Relaxed structures: Si0.15625Ge0.84375/Si0.28125Ge0.71875 on Si(001)

Each layer is strained to the substrate's lattice, and an alloy is one quasirandom cell.

A superlattice of the two layers (Ge73Si23), relaxed in r2SCAN:
96
Lattice="7.682 0 0 0 7.682 0 0 0 34.3024" pbc="T T T"
Ge 3.842 0.014 0.739
Ge 3.843 3.825 0.708
Ge 7.678 3.845 0.691
Si 7.677 7.677 0.698
Ge 1.879 0.006 2.136
Ge 1.914 3.835 2.148
Ge 5.799 0.04 2.154
Ge 5.767 3.8 2.166
Ge 1.925 1.918 3.608
Si 5.757 1.917 3.609
Ge 1.904 5.764 3.584
Ge 5.777 5.763 3.572
Si 3.865 1.917 4.98
Ge 7.655 1.922 5.047
Ge 3.844 5.765 5.002
Ge 7.678 5.76 5.061
Ge 3.846 0.032 6.42
Si 7.678 0.003 6.449
Ge 3.846 3.809 6.421
Si 7.678 3.838 6.449
Ge 1.899 0.008 7.857
Ge 5.784 0.005 7.863
Ge 1.894 3.834 7.861
Ge 5.789 3.838 7.867
Ge 1.908 1.919 9.322
Ge 5.774 1.919 9.321
Ge 1.912 5.764 9.317
Ge 5.77 5.765 9.316
Ge 3.842 1.926 10.752
Ge 7.681 1.895 10.793
Ge 3.845 5.758 10.757
Ge 7.677 5.79 10.799
Ge 3.846 0.004 12.196
Si 7.676 0.01 12.224
Ge 3.847 3.839 12.217
Ge 7.676 3.835 12.224
Ge 1.905 0.009 13.624
Ge 5.776 0.031 13.649
Ge 1.92 3.837 13.664
Ge 5.761 3.812 13.691
Ge 1.947 1.91 15.111
Si 5.737 1.908 15.107
Ge 1.918 5.777 15.085
Ge 5.765 5.776 15.095
Si 3.869 1.928 16.516
Ge 7.653 1.883 16.51
Ge 0.006 5.802 16.547
Ge 3.837 5.754 16.539
Si 3.844 3.811 17.904
Ge 7.681 3.83 17.93
Si 0.002 0.015 17.976
Ge 3.842 0.034 17.964
Si 5.787 0.003 19.338
Ge 1.953 3.804 19.343
Ge 5.732 3.84 19.342
Si 1.898 0.034 19.351
Ge 1.901 5.786 20.747
Si 1.922 1.895 20.756
Ge 5.761 1.888 20.764
Ge 5.784 5.795 20.769
Ge 0.031 1.912 22.185
Ge 3.811 1.902 22.188
Si 0.009 5.769 22.18
Ge 3.835 5.776 22.191
Ge 3.837 3.843 23.625
Ge 0.005 3.874 23.596
Ge 0.032 7.648 23.632
Ge 3.809 7.676 23.66
Ge 1.911 3.856 25.071
Ge 5.772 3.854 25.066
Si 1.919 7.665 25.071
Ge 5.762 7.668 25.066
Ge 1.916 1.888 26.469
Ge 5.766 1.916 26.496
Ge 1.92 5.792 26.524
Ge 5.761 5.765 26.553
Ge 0.007 1.878 27.938
Ge 3.833 1.935 27.939
Si 3.83 5.748 27.941
Si 0.011 5.797 27.939
Ge 0.013 3.865 29.306
Si 3.826 3.871 29.323
Si 0.007 7.654 29.36
Ge 3.835 7.65 29.367
Ge 5.744 3.857 30.72
Si 5.79 7.666 30.724
Si 1.892 0.006 30.754
Ge 1.937 3.834 30.764
Si 1.915 1.89 32.131
Ge 5.764 1.891 32.122
Ge 1.887 5.794 32.196
Ge 5.796 5.791 32.174
Ge 3.814 1.903 33.547
Ge 0.024 1.89 33.563
Ge 3.85 5.776 33.6
Si 7.673 5.788 33.628
